Relaxed surfaces of Hf2GaAl (P21/c)

Miller indices refer to the conventional cell with roughly a = 5.4 Å, b = 5.4 Å, c = 10.5 Å, beta = 105.0°. A slab's termination, or an adsorbate's site, needn't be the most stable one. Unless it was free, the lattice is the bulk crystal's, which may come from another functional.

A (001) slab (8 Al, 8 Ga and 16 Hf atoms), relaxed in r2SCAN:
32
Lattice="5.4415 0 0 0 5.4424 0 0 0 33.237" pbc="T T F"
Hf 3.407 2.064 7.763
Hf 0.68 4.77 7.764
Ga 0.686 2.051 8.066
Al 3.402 4.783 8.083
Al 2.037 0.703 9.819
Ga 4.755 3.425 9.837
Hf 4.758 0.704 10.428
Hf 2.035 3.424 10.428
Hf 2.038 0.7 12.601
Hf 4.758 3.429 12.599
Al 4.757 0.706 13.269
Ga 2.04 3.423 13.264
Al 0.685 2.073 14.869
Ga 3.403 4.792 14.87
Hf 3.403 2.073 15.561
Hf 0.686 4.793 15.562
Hf 0.683 2.071 17.676
Hf 3.407 4.794 17.675
Al 3.406 2.071 18.368
Ga 0.682 4.795 18.367
Ga 4.76 0.722 19.973
Al 2.036 3.438 19.968
Hf 2.037 0.716 20.638
Hf 4.758 3.444 20.636
Hf 4.756 0.72 22.809
Hf 2.038 3.441 22.809
Ga 2.035 0.719 23.4
Al 4.758 3.442 23.418
Ga 3.407 2.094 25.171
Al 0.681 4.804 25.154
Hf 0.686 2.081 25.474
Hf 3.401 4.817 25.473

A (10-1) slab (8 Al, 8 Ga and 16 Hf atoms), relaxed in r2SCAN:
32
Lattice="5.4415 0 0 0 10.5319 0 0 0 23.7891" pbc="T T F"
Al 3.282 9.229 7.282
Ga 2.1 3.913 7.393
Hf 4.715 3.285 7.86
Hf 0.661 8.633 7.973
Al 0.595 5.806 8.14
Ga 4.758 0.551 8.17
Hf 2.028 1.29 8.363
Hf 3.292 6.577 8.352
Hf 2.03 4.008 10.24
Al 4.765 4.724 10.167
Hf 3.285 9.269 10.169
Ga 0.559 9.977 10.28
Hf 4.638 1.966 10.695
Hf 0.73 7.187 10.765
Al 1.941 1.329 11.139
Ga 3.434 6.608 11.1
Al 3.501 0.068 12.65
Ga 2.008 5.321 12.689
Hf 4.712 4.742 13.024
Hf 0.803 9.963 13.094
Ga 4.883 1.952 13.509
Hf 3.411 7.921 13.549
Hf 2.157 2.659 13.62
Al 0.676 7.205 13.622
Hf 3.413 0.107 15.426
Hf 2.149 5.352 15.437
Ga 0.684 0.846 15.619
Al 4.847 6.123 15.649
Hf 4.78 3.295 15.816
Hf 0.727 8.644 15.929
Ga 3.342 8.015 16.396
Al 2.16 2.7 16.507

A (010) slab (8 Al, 8 Ga and 16 Hf atoms), relaxed in r2SCAN:
32
Lattice="5.4424 0 0 -2.7033 10.1791 0 0 0 24.5199" pbc="T T F"
Al 3.261 0.657 7.278
Ga 0.761 4.263 7.424
Hf 3.378 3.413 7.684
Hf 0.604 1.54 7.79
Al -0.791 5.873 8.566
Ga 2.064 9.287 8.593
Hf 1.907 6.491 8.981
Hf -0.661 8.731 9.025
Hf 3.293 1.434 10.088
Hf 0.673 3.581 10.214
Al 3.412 4.277 10.274
Ga 0.566 0.772 10.369
Hf -0.628 6.544 11.44
Hf 1.94 8.649 11.408
Ga 2.087 5.883 11.631
Al -0.757 9.361 11.7
Al 3.496 0.818 12.82
Ga 0.653 4.296 12.889
Hf 0.799 1.53 13.111
Hf 3.367 3.635 13.08
Al -0.672 5.902 14.246
Ga 2.173 9.408 14.151
Hf 2.066 6.598 14.306
Hf -0.554 8.745 14.432
Hf 3.4 1.448 15.495
Hf 0.832 3.688 15.538
Ga 0.675 0.892 15.927
Al 3.531 4.306 15.954
Hf 2.135 8.639 16.73
Hf -0.638 6.766 16.836
Ga 1.978 5.916 17.096
Al -0.522 9.522 17.242

A (100) slab (8 Al, 8 Ga and 16 Hf atoms), relaxed in r2SCAN with the first 16 atoms held:
32
Lattice="5.4415 0 0 0 10.5412 0 0 0 23.7869" pbc="T T F"
Al 0.686 4.1 10.129
Al 2.035 9.371 10.129
Hf 3.405 4.761 10.302
Hf 4.758 10.032 10.302
Hf 2.037 1.538 10.859
Hf 0.684 6.808 10.859
Al 4.756 2.199 11.031
Al 3.406 7.469 11.031
Ga 3.402 3.396 12.755
Ga 4.76 8.667 12.755
Hf 0.684 4.052 12.936
Hf 2.037 9.323 12.936
Hf 4.757 0.832 13.479
Hf 3.405 6.103 13.479
Ga 2.039 1.488 13.66
Ga 0.682 6.759 13.66
Ga 3.577 4.872 7.434
Ga 4.585 10.143 7.434
Hf 1.948 0.255 7.856
Hf 0.773 5.525 7.856
Ga 2.021 2.992 8.198
Ga 0.7 8.262 8.198
Hf 4.722 2.274 8.278
Hf 3.441 7.545 8.278
Al 0.663 2.633 15.529
Hf 3.395 3.423 15.467
Al 2.058 7.904 15.529
Hf 4.768 8.694 15.467
Hf 1.908 0.095 15.926
Hf 0.812 5.365 15.926
Al 4.554 0.805 16.429
Al 3.608 6.076 16.429

A (021) slab (16 Al, 16 Ga and 32 Hf atoms), relaxed in r2SCAN:
64
Lattice="5.4424 0 0 0.0359 21.0729 0 0 0 23.7969" pbc="T T F"
Al 1.98 20.772 7.226
Al 0.804 15.517 7.303
Ga 0.801 5.005 7.386
Ga 1.948 10.28 7.459
Hf 3.409 4.378 7.861
Hf 4.763 9.69 7.932
Hf 4.803 20.122 7.895
Hf 3.434 14.907 7.989
Al 3.452 1.579 8.105
Al 4.739 6.877 8.162
Ga 4.761 17.38 8.173
Hf 0.736 2.373 8.31
Ga 3.467 12.148 8.258
Hf 2.039 18.137 8.349
Hf 2.004 7.642 8.366
Hf 0.761 12.876 8.412
Hf 2.036 20.849 10.116
Ga 4.709 0.494 10.158
Hf 0.726 5.062 10.236
Al 3.461 5.776 10.192
Hf 0.778 15.598 10.188
Hf 2.009 10.345 10.302
Al 4.72 11.05 10.275
Ga 3.506 16.307 10.268
Hf 3.344 2.987 10.674
Hf 4.883 18.805 10.711
Hf 4.854 8.27 10.75
Hf 3.339 13.554 10.819
Ga 0.64 2.374 11.052
Ga 2.112 7.657 11.117
Al 2.14 18.199 11.124
Al 0.639 12.95 11.19
Al 2.1 1.099 12.607
Ga 0.627 6.392 12.68
Ga 2.099 11.675 12.745
Al 0.635 16.923 12.673
Hf 4.842 0.496 12.978
Hf 3.328 5.779 13.047
Hf 4.838 11.062 13.123
Hf 3.334 16.317 13.086
Al 3.461 3 13.522
Hf 0.73 3.704 13.495
Ga 4.711 18.816 13.529
Al 4.72 8.273 13.605
Hf 2.013 8.987 13.561
Ga 3.473 13.555 13.639
Hf 1.997 19.524 13.609
Hf 0.739 14.273 13.681
Hf 1.979 1.173 15.385
Hf 0.735 6.407 15.431
Hf 0.736 16.985 15.448
Ga 4.715 1.901 15.539
Hf 2.003 11.676 15.487
Al 3.443 7.172 15.635
Ga 3.457 17.742 15.624
Al 4.729 12.47 15.692
Hf 4.784 20.215 15.808
Hf 3.419 4.359 15.865
Hf 4.773 9.671 15.936
Hf 3.415 15 15.902
Ga 0.792 3.77 16.338
Ga 1.938 9.044 16.411
Al 1.971 19.605 16.494
Al 0.795 14.35 16.571

A (011) slab (12 Al, 12 Ga and 24 Hf atoms), relaxed in r2SCAN with the first 16 atoms held:
48
Lattice="5.4424 0 0 -2.7033 11.5423 0 0 0 28.6388" pbc="T T F"
Ga -0.685 4.101 12.299
Hf 3.409 6.762 12.425
Hf 2.033 3.5 12.618
Ga 0.685 6.161 12.743
Ga 0.685 10.514 13.501
Hf 4.754 1.629 13.617
Hf -2.039 9.916 13.824
Al 2.034 1.025 13.938
Al 2.038 5.384 14.693
Hf 0.681 8.045 14.824
Hf -0.681 4.782 15.017
Al 3.404 7.443 15.148
Al 0.669 0.259 15.903
Hf 2.039 2.911 16.017
Hf 0.689 11.198 16.223
Ga 4.758 2.312 16.34
Ga 4.738 1.48 7.394
Ga 0.776 3.507 7.755
Hf 3.525 4.032 7.845
Hf 2.11 1.011 7.982
Ga 0.832 7.926 8.621
Al -0.723 9.896 8.922
Hf 1.984 10.668 8.92
Hf 3.44 7.328 9.153
Al 1.948 2.844 9.946
Hf 0.577 5.466 9.886
Hf 4.674 2.214 10.199
Al 3.324 4.887 10.395
Al -2.04 9.257 11.086
Hf 2.069 0.303 11.151
Hf 0.659 8.626 11.4
Ga 2.072 11.306 11.576
Ga -0.668 6.641 17.068
Hf -2.047 9.353 17.33
Hf 2.069 6.106 17.495
Ga 0.689 8.686 17.534
Ga 3.307 1.525 18.225
Hf -0.74 4.182 18.447
Hf 0.556 0.95 18.737
Al 1.97 3.558 18.704
Hf 0.651 10.6 19.405
Hf -0.75 7.265 19.726
Al 1.974 8.049 19.72
Al -1.977 10.092 20.186
Hf 2.129 5.408 20.657
Hf 3.557 2.286 20.764
Al 0.809 2.895 20.936
Ga -0.702 4.893 21.248
